Relaxed structures: amorphous Si oxynitride with 60% N

A learned potential made each cell by melting and quenching, and DFT then relaxed it at 0 K.

A cell of the glass, with its volume free (N36O24Si39), relaxed in r2SCAN+rVV10:
99
Lattice="10.6432 0 0 0 10.6432 0 0 0 10.6432" pbc="T T T"
O 3.382 1.924 0.304
O 5.75 6.011 0.309
Si 1.86 8.497 0.462
Si 2.619 0.726 1.151
O 9.176 3.132 1.234
O 6.398 1.758 1.312
O 3.79 4.406 1.311
O 7.72 7.456 1.305
O 0.437 8.278 1.293
Si 7.02 8.949 1.277
O 5.476 8.385 1.473
O 7.31 4.728 1.664
Si 6.685 6.223 1.679
N 2.797 8.101 1.868
N 3.909 0.016 2.063
N 1.473 1.255 2.216
Si 4.17 8.95 2.241
Si 8.428 3.875 2.461
O 7.547 9.783 2.581
Si 1.285 7.933 2.659
Si 6.228 2.113 2.903
Si 3.768 4.083 2.881
O 4.956 3.055 3.148
N 1.067 6.341 3.198
O 7.61 2.801 3.361
N 6.471 6.275 3.513
Si 1.578 2.017 3.639
N 2.273 3.599 3.578
N 9.129 4.941 3.558
Si 4.275 0.2 3.73
O 1.009 9.171 3.683
N 3.757 5.581 3.81
N 5.919 0.809 3.942
N 4.527 9.14 3.887
Si 2.091 5.246 4.119
Si 7.337 10.397 4.086
Si 10.41 5.893 4.205
Si 7.962 5.987 4.391
O 8.658 0.554 4.569
O 0.267 1.982 4.651
Si 5.163 5.979 4.688
N 2.795 0.777 4.794
N 9.337 7.019 4.867
Si 1.534 9.903 5.003
Si 5.328 8.883 5.318
N 7.014 9.218 5.284
N 0.926 5.248 5.369
Si 9.879 1.06 5.524
O 5.411 4.613 5.6
O 2.449 8.773 5.711
N 5.117 7.265 5.851
N 0.179 10.311 6.005
N 7.634 5.712 6.087
N 4.608 10.104 6.373
Si 3.553 0.85 6.547
Si 9.014 6.71 6.539
O 9.232 1.874 6.806
Si 6.484 4.648 6.84
Si 7.585 9.22 6.91
Si 0.805 4.936 7.012
Si 3.295 9.228 7.052
O 4.132 2.202 7.21
N 9.027 8.331 7.21
O 1.114 3.376 7.433
Si 10.489 9.24 7.374
N 6.716 2.992 7.485
N 9.876 5.582 7.48
Si 5.282 7.244 7.593
O 1.049 8.168 7.612
N 7.56 0.071 7.714
N 2.56 10.634 7.706
Si 7.961 1.741 7.861
N 3.726 7.919 8.004
N 6.343 8.556 7.989
N 1.864 5.702 8.081
N 5.828 5.705 8.117
Si 2.209 7.289 8.344
Si 5.294 2.416 8.397
O 0.019 10.128 8.727
Si 6.411 10.043 8.871
Si 1.515 0.084 9.088
Si 0.964 3.101 9.053
Si 9.432 5.129 9.077
N 5.541 0.901 9.235
N 10.015 3.526 9.294
O 1.259 1.609 9.417
N 4.992 3.626 9.636
N 7.985 1.84 9.679
N 7.874 4.697 9.712
Si 6.133 5.022 9.687
Si 1.425 5.66 9.824
N 2.095 7.215 10.037
N 1.985 4.061 10.103
O 10.46 5.921 10.091
Si 8.719 3.207 10.306
Si 6.713 1.049 10.549
N 6.979 9.965 10.544
Si 3.537 3.494 10.631
N 2.149 10.101 10.56
